Relaxed point defects in MgB2 (P6/mmm)

Each is one defect in a periodic cell, named by the atoms that it adds and removes. Nearby atoms may have rearranged, and its site needn't be the most stable one. Unless it was free, the lattice is the bulk crystal's, which may come from another functional.

Al in place of one Mg atom (AlB48Mg23), relaxed in r2SCAN:
72
Lattice="6.1355 0 -7.0274 -3.0677 5.3135 -7.0274 3.0677 5.3135 7.0274" pbc="T T T"
Mg 3.071 5.315 -10.543
B 3.071 3.544 -8.792
B 1.537 4.43 -8.792
B 4.606 4.43 -8.792
B 1.537 6.201 -8.792
B 4.606 6.201 -8.792
B 3.071 7.087 -8.792
Mg 1.538 2.659 -7.026
Mg 4.598 2.671 -7.028
Mg 0.017 5.315 -7.028
Mg 3.071 5.316 -7.031
Mg 4.598 7.96 -7.028
B 4.613 0.882 -5.312
B 3.074 1.772 -5.28
B 6.139 1.763 -5.312
B 0.001 3.546 -5.28
B 3.071 3.543 -5.271
B 6.139 3.541 -5.28
B -1.539 4.435 -5.312
B 1.537 4.43 -5.271
B 4.606 4.43 -5.27
B -1.54 6.196 -5.313
B 1.537 6.202 -5.27
B 4.606 6.201 -5.27
B 0.001 7.085 -5.28
B 3.071 7.088 -5.271
B 6.139 7.09 -5.28
B 3.073 8.859 -5.28
B 6.139 8.867 -5.312
B 4.614 9.749 -5.313
Mg 3.071 0.002 -3.513
Mg -1.53 2.659 -3.512
Mg 1.537 2.657 -3.508
Mg 4.606 2.657 -3.517
Mg 0.002 5.315 -3.517
Mg 3.071 5.316 -3.512
Mg 6.141 5.315 -3.508
Mg 1.536 7.974 -3.508
Mg 4.606 7.974 -3.517
B 3.071 3.543 -1.755
B 1.537 4.43 -1.754
B 4.606 4.429 -1.755
B 1.536 6.201 -1.754
B 4.605 6.202 -1.755
B 3.072 7.088 -1.755
B 1.528 0.882 -1.712
B 0.003 1.763 -1.712
B 3.069 1.772 -1.745
B 0.004 3.542 -1.745
B 6.141 3.546 -1.745
B 7.682 4.435 -1.712
B 7.681 6.196 -1.712
B 0.004 7.089 -1.745
B 6.141 7.085 -1.745
B 0.003 8.868 -1.713
B 3.069 8.859 -1.745
B 1.529 9.748 -1.712
Al 0.003 0.002 0.001
Mg 1.544 2.671 0.003
Mg 4.605 2.659 0.001
Mg 0.004 5.315 0.001
Mg 3.071 5.315 0.006
Mg 6.125 5.315 0.003
Mg 1.544 7.96 0.003
B 3.071 3.543 1.767
B 1.537 4.43 1.767
B 4.606 4.43 1.767
B 1.537 6.201 1.767
B 4.605 6.201 1.767
B 3.072 7.088 1.767
Mg 1.537 2.658 3.515
Mg 3.071 5.315 3.518
